Relaxed surfaces of Fe23B6 (Fm-3m)

Miller indices refer to the conventional cell with roughly a = 10.7 Å. A slab's termination, or an adsorbate's site, needn't be the most stable one. Unless it was free, the lattice is the bulk crystal's, which may come from another functional.

A (111) slab with O added as an adsorbate (B12Fe46O, net moment 104.1 μB), relaxed in RPBE with the first 29 atoms held:
59
Lattice="7.5642 0 0 -3.7821 6.5508 0 0 0 25.0309" pbc="T T F"
Fe -1.778 3.341 5.874
Fe 1.778 3.341 5.874
Fe 0 6.42 5.874
Fe 1.464 0.845 6.081
Fe 6.101 0.845 6.081
Fe 3.782 4.861 6.081
B 0 2.341 6.468
B -1.755 5.38 6.468
B 1.755 5.38 6.468
Fe 3.782 2.184 6.748
Fe 0 4.367 7.218
Fe 0 0 8.084
Fe -1.29 2.245 8.187
Fe 1.29 2.245 8.187
Fe -2.483 4.311 8.187
Fe 2.483 4.311 8.187
Fe -1.193 6.546 8.187
Fe 1.193 6.546 8.187
Fe 3.782 2.184 9.114
Fe 0 4.367 9.699
B 2.09 1.207 9.889
B 5.474 1.207 9.889
B 3.782 4.137 9.889
Fe 0 1.489 10.279
Fe -2.492 5.806 10.279
Fe 2.492 5.806 10.279
Fe 3.782 0.104 10.541
Fe 1.981 3.223 10.541
Fe 5.583 3.223 10.541
Fe 1.982 1.145 11.992
Fe 5.58 1.146 11.985
Fe 3.782 4.261 11.992
Fe -0.002 2.872 12.229
Fe -1.298 5.117 12.246
Fe 1.294 5.116 12.229
B 3.776 0.224 12.652
B 2.08 3.166 12.651
B 5.477 3.168 12.652
Fe 7.563 0.001 12.866
Fe 3.779 2.185 13.424
Fe 5.086 0.059 14.328
Fe 1.27 2.111 14.342
Fe 6.274 2.117 14.328
Fe 0.019 4.356 14.346
Fe 2.59 4.395 14.342
Fe 2.476 0.046 14.371
Fe 4.981 4.383 14.371
Fe 7.559 0.003 15.39
Fe 3.851 2.143 15.78
B -0.034 2.031 16.052
B 2.006 5.564 16.052
B -2.145 5.605 16.191
Fe -1.404 3.623 16.394
Fe -0.059 5.95 16.39
Fe 1.236 3.653 16.496
Fe 5.771 1.035 16.676
Fe 1.783 1.145 16.705
Fe 3.681 4.433 16.704
O 2.731 2.789 17.364
